Relaxed structures from a DFT study of the reaction O-WF5* + BEt3 → O-WEtF4* + BEt2F (ligand swap with a co-reactant; following O-H* + WF6 → O-WF5* + HF; the grafted W is bonded to one O of the surface) on α-cristobalite SiO2(101) with 4.9 single silanols per nm²

They can include metastable forms and reference structures, such as a clean host or a free molecule. Learned potentials proposed many of the starting structures, and made any amorphous part.

A slab (C2F4H20O64Si32W), relaxed in r2SCAN+rVV10 with the first 40 atoms held:
123
Lattice="12.8567 0 0 -2.0524 12.6918 0 0 0 27.5" pbc="T T F"
H 7.08 2.814 6
H 3.353 5.987 6
H -0.375 9.16 6
H 8.755 12.333 6
H 1.73 0.184 6.474
H 10.859 3.357 6.474
H 7.132 6.53 6.474
H 3.405 9.703 6.474
O 5.86 1.102 7.332
O 2.133 4.275 7.332
O 11.262 7.448 7.332
O 7.535 10.621 7.332
Si 6.589 2.542 7.355
Si 2.862 5.715 7.355
Si -0.866 8.888 7.355
Si 8.264 12.061 7.355
Si 2.254 0.294 7.843
O 9.266 0.518 7.774
Si 11.383 3.467 7.843
O 5.539 3.691 7.774
Si 7.656 6.64 7.843
O 1.812 6.864 7.774
Si 3.929 9.813 7.843
O 10.942 10.037 7.774
O 0 2.816 7.898
O 9.129 5.989 7.898
O 5.402 9.162 7.898
O 1.675 12.335 7.898
Si 5.232 0.017 8.345
O 2.383 1.84 8.29
Si 1.505 3.19 8.345
O 11.512 5.013 8.29
Si 10.634 6.363 8.345
O 7.785 8.186 8.29
Si 6.907 9.536 8.345
O 4.058 11.358 8.29
O 7.806 2.577 8.414
O 4.078 5.75 8.414
O 0.351 8.923 8.414
O 9.48 12.096 8.414
Si 9.109 1.722 8.846
Si 10.775 11.236 8.849
O 10.408 2.678 8.864
Si 5.378 4.892 8.855
O 6.679 5.849 8.863
Si 1.649 8.065 8.856
O 2.953 9.02 8.864
O -0.775 12.188 8.866
O 5.244 0.645 9.832
O 1.54 3.828 9.826
O 10.668 7.013 9.819
O 6.91 10.17 9.832
O 8.949 1.14 10.346
O 10.523 10.653 10.33
O 5.207 4.307 10.351
O 1.457 7.501 10.358
O 0.144 2.131 11.249
O 9.213 5.348 11.221
Si 4.59 0.396 11.285
Si 0.898 3.565 11.278
Si 10.005 6.759 11.261
O 5.511 8.507 11.304
Si 6.295 9.918 11.299
O 1.773 11.665 11.272
O 3.586 1.601 11.648
O -0.142 4.752 11.621
O 8.989 7.959 11.613
O 5.278 11.126 11.671
Si 11.082 10.82 11.839
Si 9.474 1.379 11.858
Si 5.699 4.511 11.883
Si 1.951 7.679 11.892
O -0.31 10.16 11.934
O 10.927 0.741 12.119
O 7.176 3.899 12.12
O 3.424 7.059 12.091
O 9.584 2.942 12.224
O -1.616 12.379 12.23
O 5.81 6.075 12.26
O 2.06 9.235 12.318
O 5.79 0.433 12.38
Si 12.486 1.076 12.373
O 2.059 3.599 12.403
Si 8.718 4.299 12.357
O 11.169 6.757 12.384
Si 4.959 7.441 12.405
O 7.479 9.967 12.395
Si 1.19 10.597 12.351
Si 5.09 12.33 12.715
O 8.404 0.625 12.818
Si 3.377 2.741 12.788
O 4.665 3.718 12.839
Si -0.371 5.892 12.75
O 0.909 6.874 12.836
Si 8.78 9.08 12.766
O 10.068 10.054 12.841
O -0.143 1.722 13.849
O 8.943 4.962 13.829
O 1.245 11.336 13.783
O 5.084 8.066 13.893
H 0.758 1.664 14.199
O 3.033 2.081 14.226
H 9.854 4.939 14.155
O -0.747 5.199 14.176
O 8.429 8.374 14.186
O 4.898 11.718 14.236
H 5.967 8.2 14.257
H -0.284 4.391 14.419
H 8.78 7.493 14.352
H 3.635 1.426 14.605
H 1.57 10.905 14.581
H 7.675 1.355 15.282
F 5.038 0.373 15.479
F 2.81 10.721 15.99
W 4.349 11.829 15.982
C 7.432 0.961 16.272
F 5.658 10.6 16.408
H 8.361 0.54 16.699
H 5.893 2.382 16.743
C 6.838 2.029 17.161
H 7.507 2.889 17.233
F 4.076 11.984 17.816
H 6.65 1.655 18.166

A slab (C2F4H20O64Si32W), relaxed in r2SCAN+rVV10 with the first 40 atoms held:
123
Lattice="12.8567 0 0 -2.0524 12.6918 0 0 0 27.5" pbc="T T F"
H 7.08 2.814 6
H 3.353 5.987 6
H -0.375 9.16 6
H 8.755 12.333 6
H 1.73 0.184 6.474
H 10.859 3.357 6.474
H 7.132 6.53 6.474
H 3.405 9.703 6.474
O 5.86 1.102 7.332
O 2.133 4.275 7.332
O 11.262 7.448 7.332
O 7.535 10.621 7.332
Si 6.589 2.542 7.355
Si 2.862 5.715 7.355
Si -0.866 8.888 7.355
Si 8.264 12.061 7.355
Si 2.254 0.294 7.843
O 9.266 0.518 7.774
Si 11.383 3.467 7.843
O 5.539 3.691 7.774
Si 7.656 6.64 7.843
O 1.812 6.864 7.774
Si 3.929 9.813 7.843
O 10.942 10.037 7.774
O 0 2.816 7.898
O 9.129 5.989 7.898
O 5.402 9.162 7.898
O 1.675 12.335 7.898
Si 5.232 0.017 8.345
O 2.383 1.84 8.29
Si 1.505 3.19 8.345
O 11.512 5.013 8.29
Si 10.634 6.363 8.345
O 7.785 8.186 8.29
Si 6.907 9.536 8.345
O 4.058 11.358 8.29
O 7.806 2.577 8.414
O 4.078 5.75 8.414
O 0.351 8.923 8.414
O 9.48 12.096 8.414
Si 9.108 1.721 8.853
O 10.409 2.676 8.864
Si 5.378 4.89 8.852
O 6.678 5.849 8.862
Si 1.649 8.063 8.852
O 2.951 9.021 8.865
Si 10.78 11.237 8.851
O -0.773 12.192 8.866
O 5.215 0.661 9.821
O 1.536 3.848 9.814
O 10.679 7.016 9.816
O 6.893 10.179 9.834
O 5.203 4.284 10.339
O 1.448 7.477 10.343
O 10.582 10.657 10.345
O 8.947 1.153 10.36
O 0.164 2.141 11.239
O 9.223 5.345 11.207
Si 4.611 0.448 11.297
Si 0.893 3.588 11.263
Si 10.011 6.759 11.253
O 5.483 8.534 11.298
Si 6.282 9.937 11.309
O 1.824 11.698 11.359
O -0.164 4.761 11.606
O 8.993 7.962 11.589
O 3.586 1.634 11.667
O 5.285 11.144 11.729
Si 9.476 1.385 11.877
Si 5.706 4.513 11.863
Si 1.956 7.654 11.871
Si 11.098 10.842 11.869
O 10.941 0.764 12.116
O 7.18 3.897 12.1
O 3.426 7.026 12.062
O -0.286 10.206 12.061
O 9.584 2.95 12.247
O 5.837 6.086 12.186
O 5.851 0.529 12.329
O 2.078 9.217 12.262
O -1.614 12.401 12.259
Si 12.495 1.106 12.376
O 2.058 3.653 12.378
Si 8.716 4.308 12.35
O 11.168 6.769 12.384
Si 4.958 7.428 12.37
O 7.478 9.95 12.398
Si 1.248 10.591 12.386
Si -0.377 5.895 12.745
Si 3.367 2.794 12.788
O 4.665 3.758 12.841
O 0.908 6.874 12.828
Si 8.788 9.07 12.753
O 10.065 10.061 12.84
Si 5.086 12.368 12.759
O 8.443 0.611 12.856
O -0.131 1.774 13.842
O 8.924 5.011 13.808
O 5.088 7.997 13.876
O 1.462 11.251 13.865
H 0.778 1.758 14.176
O 2.974 2.164 14.226
H 9.821 4.957 14.167
O -0.743 5.197 14.17
H 5.972 8.175 14.215
O 8.476 8.336 14.169
H 8.73 7.41 14.255
O 4.776 11.798 14.269
H -0.307 4.367 14.39
H 1.05 10.841 14.632
H 3.636 1.611 14.669
F 5.133 0.713 15.065
H 6.651 10.276 15.206
F 3.529 9.945 15.539
W 3.729 11.762 15.794
H 5.749 9.104 16.18
C 6.318 10.031 16.216
F 2.023 11.502 16.53
H 7.212 9.857 16.82
C 5.502 11.154 16.816
H 6.084 12.07 16.946
F 5.955 0.242 17.238
H 5.105 10.894 17.806

A molecule (BC4FH10), relaxed in r2SCAN+rVV10:
16
BC4FH10
F -0.204 0.249 -1.487
B -0.028 0.032 -0.178
C -1.363 -2.197 -0.545
C -0.657 -1.264 0.438
H -1.781 -3.072 -0.046
H -0.675 -2.549 -1.315
H -2.178 -1.684 -1.058
H 0.13 -1.799 0.985
H -1.349 -0.949 1.232
C 1.281 2.305 -0.155
C 0.791 1.092 0.634
H 0.446 2.854 -0.592
H 1.843 2.998 0.473
H 1.928 2.003 -0.98
H 0.18 1.408 1.49
H 1.636 0.571 1.104
